Relaxed structures: Pnma CaSnO3(001) on Pnma YScO3(001)

1 cell of CaSnO3(001) on 1 of YScO3(001), with [100] along [100]; the film is strained by +0.6% and +0.0% in the plane and −0.2% along its normal. The learned potential PET-MAD placed the film on the substrate, for up to three pairs of terminations. DFT then relaxed up to 6 Å on each side of the interface, with the rest of the substrate held and the rest of the film rigid, and the same atoms of each slab alone.

The strained slab of Pnma CaSnO3(001) alone (14 Ca, 42 O and 14 Sn atoms), relaxed in r2SCAN+rVV10:
70
Lattice="5.7148 0 0 0 7.8883 0 0 0 32" pbc="T T F"
O 0.987 4.02 6.884
O 0.987 7.809 6.885
O 3.17 1.97 7.108
Ca 5.575 1.97 7.36
Ca 5.604 5.914 7.614
Sn 2.695 0.077 7.822
Sn 2.695 3.864 7.822
O 3.206 5.915 7.91
O 4.53 0.354 8.796
O 4.53 3.587 8.796
O 1.824 0.349 9.609
O 1.824 3.592 9.609
O 0.268 5.915 9.885
Ca 3.207 1.97 10.483
Sn 0.002 3.942 10.477
Sn 0.002 7.887 10.477
Ca 2.574 5.915 10.574
O 5.482 1.97 11.046
O 4.03 4.382 11.594
O 4.03 7.447 11.595
O 1.135 4.367 12.167
O 1.136 7.462 12.167
O 2.624 1.971 12.681
Sn 2.845 3.943 13.249
Ca 5.389 5.915 13.169
Sn 2.845 7.887 13.25
Ca 0.301 1.971 13.329
O 3.066 5.915 13.819
O 4.554 0.424 14.333
O 4.555 3.517 14.332
O 1.697 0.425 14.916
O 1.697 3.516 14.914
O 0.209 5.915 15.429
Ca 3.159 1.971 15.919
Sn 5.702 3.943 15.998
Sn 5.703 7.886 15.999
Ca 2.532 5.915 16.079
O 5.481 1.971 16.567
O 3.994 4.368 17.082
O 3.992 7.463 17.08
O 1.135 4.367 17.665
O 1.136 7.462 17.665
O 2.624 1.971 18.179
Sn 2.845 3.943 18.747
Ca 5.389 5.915 18.667
Sn 2.845 7.887 18.748
Ca 0.301 1.971 18.828
O 3.066 5.915 19.317
O 4.554 0.424 19.831
O 4.555 3.517 19.831
O 1.66 0.438 20.399
O 1.66 3.503 20.398
O 0.204 5.915 20.95
Ca 3.12 1.971 21.419
Sn 5.691 3.944 21.522
Ca 2.491 5.915 21.513
Sn 5.691 7.885 21.523
O 5.424 1.97 22.114
O 3.862 4.285 22.389
O 3.862 7.541 22.39
O 1.157 4.298 23.205
O 1.159 7.532 23.204
O 2.473 1.971 24.125
Sn 2.996 4.02 24.185
Sn 2.996 7.808 24.186
Ca 0.089 1.972 24.382
Ca 0.122 5.916 24.643
O 2.508 5.914 24.908
O 4.713 0.073 25.122
O 4.711 3.865 25.121
